Relaxed structures from a DFT study of F on O's site in amorphous InGaZnO4

They can include metastable forms and reference structures, such as a clean host or a free molecule. Learned potentials proposed many of the starting structures, and made any amorphous part.

A periodic cell (FGa24In24O95Zn24, charge +1), relaxed in r2SCAN:
168
Lattice="12.9229 0 0 0 12.9229 0 0 0 12.9229" pbc="T T T"
Ga 11.231 1.965 0.043
O 5.797 0.683 0.104
O 9.732 3.003 0.073
O 8.513 8.338 0.086
Ga 6.997 5.007 0.207
Ga 12.72 10.803 0.266
In 3.783 0.443 0.674
O 1.586 4 0.653
O 8.796 5.522 0.665
O 11.235 9.89 0.729
O 10.854 0.199 0.836
Ga 9.666 7.113 0.997
O 6.44 10.437 0.962
Ga 3.362 4.16 1.21
O 4.694 8.137 1.321
In 6.779 8.388 1.259
O 3.4 11.087 1.283
O 8.06 12.856 1.423
Ga 0.153 0.707 1.677
O 12.097 2.336 1.689
O 6.9 3.793 1.674
O 0.35 11.783 1.651
Ga 1.775 6.943 1.835
O 2.051 0.883 1.938
Zn 6.595 1.093 1.854
In 9.173 3.872 1.943
In 12.829 4.354 1.943
Ga 5.136 11.043 2.043
O 3.212 5.836 2.187
Ga 9.658 12.886 2.243
O 4.982 12.817 2.483
O 10.375 7.669 2.573
Zn 10.912 9.566 2.612
Zn 2.112 11.785 2.554
O 2.219 8.539 2.667
O 3.646 3.273 2.819
O 0.364 6.274 2.808
O 10.952 4.482 2.925
O 7.241 7.28 2.887
Ga 4.035 8.425 2.981
O 10.301 11.463 3.235
O 9.589 1.519 3.311
O 4.891 9.986 3.506
O 12.73 0.729 3.605
Ga 6.707 3.698 3.567
O 6.51 1.833 3.688
In 2.099 2.153 3.758
Zn 3.817 5.01 3.837
Zn 11.08 6.317 3.771
In 11.447 2.407 3.852
O 0.498 3.456 3.879
O 8.455 4.243 3.892
O 12.26 9.746 4.086
Zn 1.295 9.346 4.177
Zn 5.05 0.617 4.311
O 5.676 4.959 4.335
Ga 6.294 6.704 4.294
O 1.648 11.257 4.285
O 4.564 7.448 4.427
In 12.417 11.871 4.545
Zn 8.194 1.386 4.722
Zn 0.96 6.277 4.732
O 7.963 9.86 4.8
Zn 9.229 11.301 4.833
O 3.253 0.928 4.861
Zn 6.1 10.364 4.947
O 2.721 5.498 5.382
O 12.175 5.696 5.44
O 10.227 7.613 5.435
Zn 9.254 3.989 5.63
O 1.519 7.985 5.566
O 5.155 11.994 5.6
Ga 8.536 8.347 5.675
Zn 11.541 8.981 5.661
O 8.173 12.668 5.822
O 11.047 2.943 5.856
Zn 12.873 3.901 5.916
O 7.091 7.205 5.881
Zn 3.373 7.363 5.915
O 7.803 2.762 6.014
O 10.843 11.722 6.037
In 2.72 12.183 5.962
O 1.754 2.992 6.323
O 0.627 12.75 6.392
Ga 2.889 4.36 6.819
Zn 10.926 6.232 6.819
F 5.818 9.7 6.926
O 2.528 10.341 6.854
Zn 6.496 12.332 6.881
Zn 1.197 9.009 7.231
O 4.557 3.777 7.345
O 12.268 9.589 7.314
O 9.68 4.817 7.415
O 8.585 8.762 7.498
In 9.392 12.446 7.582
In 1.006 1.573 7.718
Ga 7.674 2.255 7.718
O 4.135 7.736 7.71
In 12.331 11.685 7.749
O 2.945 0.573 7.844
Zn 3.994 9.757 7.826
O 6.252 1.083 7.948
In 6.601 7.92 7.876
In 10.853 2.831 8.133
O 12.791 3.538 8.059
O 9.273 1.483 8.227
O 2.274 5.385 8.253
In 4.399 1.982 8.378
O 11.302 7.192 8.405
O 12.04 0.885 8.503
In 10.356 9.083 8.602
O 7.538 11.811 8.585
Zn 5.795 4.598 8.69
O 6.957 6.12 8.819
O 10.486 11.211 8.828
Ga 2.944 6.976 8.931
O 7.507 3.571 8.972
Ga 8.634 5.084 8.955
O 1.428 8.064 8.993
Zn 0.776 4.636 9.274
O 4.157 10.869 9.341
O 0.849 11.7 9.431
Ga 12.665 7.493 9.587
In 2.882 12.525 9.809
Ga 6.459 12.89 9.756
O 6.26 8.68 9.876
O 1.546 1.471 10.046
O 4.705 3.516 10.033
O 10.192 3.781 10.002
O 4.747 0.749 10.096
Zn 8.168 10.695 10.12
O 9.028 8.972 10.283
O 11.878 8.986 10.351
In 12.619 0.432 10.492
O 12.796 5.92 10.521
O 9.02 6.046 10.478
O 3.784 6.487 10.485
Zn 0.377 10.236 10.533
Ga 5.217 10.033 10.583
O 7.403 1.146 10.793
O 1.874 4.304 10.951
Ga 3.709 4.699 10.974
In 7.628 7.476 10.999
O 6.43 11.378 10.996
In 8.796 2.609 11.054
O 10.594 1.116 11.251
In 10.727 5.363 11.473
In 5.635 2.211 11.601
O 11.991 11.629 11.633
O 7.079 3.74 11.808
O 4.032 9.279 11.782
O 9.032 11.204 11.884
O 2.897 12.265 11.902
In 1.738 2.428 11.968
In 10.297 9.163 11.952
Ga 10.329 12.39 12.107
Ga 0.857 5.431 12.177
O 1.161 9.92 12.306
O 0.093 1.302 12.486
O 6.352 6.708 12.528
In 4.091 7.184 12.52
O 10.88 7.179 12.511
Ga 2.876 10.51 12.524
O 3.665 2.391 12.713
O 4.283 4.988 12.712
O 12.202 4.621 12.763
Zn 7.248 11.903 12.816
O 1.823 6.849 12.892

A periodic cell (FGa24In24O95Zn24, charge +1), relaxed in HSE06:
168
Lattice="12.9229 0 0 0 12.9229 0 0 0 12.9229" pbc="T T T"
O 5.779 0.7 0.101
Ga 11.225 1.955 0.051
O 9.717 2.972 0.108
O 8.507 8.339 0.087
Ga 7.008 5.009 0.206
Ga 12.736 10.789 0.25
In 3.778 0.445 0.659
O 1.574 4.006 0.653
O 8.801 5.527 0.666
O 11.259 9.872 0.708
O 10.867 0.188 0.847
Ga 9.673 7.116 0.982
O 6.438 10.425 0.976
Ga 3.343 4.183 1.212
O 4.702 8.111 1.316
In 6.779 8.383 1.264
O 3.399 11.085 1.274
O 8.069 12.861 1.405
O 0.367 11.779 1.619
Ga 0.137 0.69 1.678
O 12.103 2.328 1.684
O 6.915 3.818 1.676
Zn 6.593 1.075 1.849
Ga 1.768 6.937 1.837
O 2.042 0.878 1.931
In 9.178 3.894 1.94
In 12.826 4.337 1.942
Ga 5.124 11.036 2.037
O 3.203 5.839 2.198
Ga 9.657 12.875 2.241
Zn 2.106 11.786 2.547
O 4.973 12.81 2.469
O 10.393 7.66 2.552
Zn 10.908 9.571 2.601
O 2.222 8.528 2.667
O 3.634 3.283 2.807
O 0.369 6.252 2.812
O 10.96 4.465 2.918
O 7.237 7.307 2.899
Ga 4.038 8.408 2.971
O 10.253 11.429 3.212
O 9.601 1.481 3.331
O 4.89 9.971 3.491
O 12.682 0.692 3.586
Ga 6.72 3.696 3.558
O 6.504 1.834 3.679
In 2.112 2.148 3.719
Zn 11.116 6.311 3.745
In 11.443 2.389 3.845
Zn 3.831 5.013 3.842
O 0.498 3.413 3.868
O 8.471 4.206 3.888
O 12.261 9.767 4.087
Zn 1.292 9.351 4.166
Zn 5.036 0.607 4.3
O 5.695 4.964 4.319
Ga 6.299 6.711 4.299
O 1.649 11.267 4.288
O 4.563 7.439 4.419
In 12.429 11.87 4.575
Zn 8.188 1.395 4.72
Zn 0.965 6.281 4.748
O 7.956 9.866 4.83
Zn 9.22 11.309 4.829
O 3.235 0.931 4.853
Zn 6.085 10.357 4.945
O 2.725 5.485 5.391
O 12.179 5.692 5.441
O 10.229 7.641 5.443
Zn 9.265 3.964 5.639
O 1.531 7.995 5.563
O 5.168 11.999 5.595
Ga 8.535 8.354 5.687
Zn 11.532 9.019 5.665
O 11.052 2.932 5.847
O 8.188 12.677 5.831
Zn 12.858 3.881 5.911
O 7.089 7.219 5.885
Zn 3.379 7.353 5.915
O 7.8 2.762 6.021
O 10.849 11.716 6.035
In 2.696 12.202 5.965
O 1.726 2.997 6.363
O 0.617 12.756 6.406
Ga 2.873 4.353 6.832
Zn 10.918 6.246 6.812
F 5.818 9.692 6.941
O 2.529 10.376 6.87
Zn 6.507 12.356 6.874
Zn 1.205 9.025 7.224
O 12.279 9.611 7.317
O 4.531 3.757 7.359
O 9.689 4.815 7.431
O 8.591 8.752 7.512
In 9.399 12.457 7.575
In 0.997 1.574 7.742
Ga 7.678 2.255 7.722
O 4.113 7.744 7.715
Zn 3.994 9.767 7.829
In 12.329 11.693 7.763
O 2.937 0.585 7.856
O 6.253 1.093 7.95
In 6.621 7.924 7.887
O 12.77 3.524 8.091
O 9.287 1.49 8.201
In 10.844 2.843 8.159
O 2.271 5.388 8.26
In 4.402 1.971 8.384
O 11.311 7.217 8.392
O 12.045 0.877 8.522
In 10.356 9.087 8.606
O 7.553 11.835 8.592
Zn 5.785 4.583 8.683
O 6.943 6.11 8.777
O 10.475 11.207 8.805
Ga 8.603 5.096 8.938
Ga 2.936 6.979 8.934
O 7.505 3.575 8.962
O 1.423 8.065 8.989
Zn 0.772 4.641 9.276
O 4.152 10.858 9.362
O 0.852 11.711 9.433
Ga 12.664 7.507 9.579
In 2.887 12.524 9.809
Ga 6.471 12.896 9.765
O 6.276 8.666 9.887
O 4.694 3.515 10.044
O 10.189 3.767 10.039
O 4.755 0.744 10.087
O 1.546 1.466 10.055
Zn 8.195 10.716 10.119
O 9.039 8.981 10.289
O 11.879 8.994 10.347
In 12.626 0.437 10.501
O 12.789 5.934 10.515
O 9.009 6.048 10.46
O 3.764 6.484 10.491
Zn 0.386 10.238 10.525
Ga 5.234 10.027 10.582
O 7.4 1.173 10.784
O 1.86 4.306 10.96
Ga 3.695 4.698 10.978
In 7.651 7.489 11.022
O 6.447 11.373 10.992
In 8.792 2.619 11.096
O 10.593 1.112 11.27
In 10.741 5.381 11.435
In 5.628 2.211 11.597
O 12.007 11.637 11.633
O 7.072 3.731 11.821
O 4.057 9.279 11.791
In 10.303 9.166 11.947
O 9.056 11.204 11.888
O 2.917 12.26 11.895
In 1.731 2.434 11.966
Ga 10.351 12.387 12.118
Ga 0.848 5.437 12.182
O 1.181 9.923 12.288
O 0.088 1.32 12.473
O 6.362 6.7 12.521
In 4.097 7.181 12.513
O 10.854 7.183 12.477
Ga 2.892 10.509 12.514
O 3.646 2.382 12.697
O 4.261 4.995 12.712
O 12.188 4.655 12.767
Zn 7.266 11.872 12.826
O 1.82 6.844 12.9
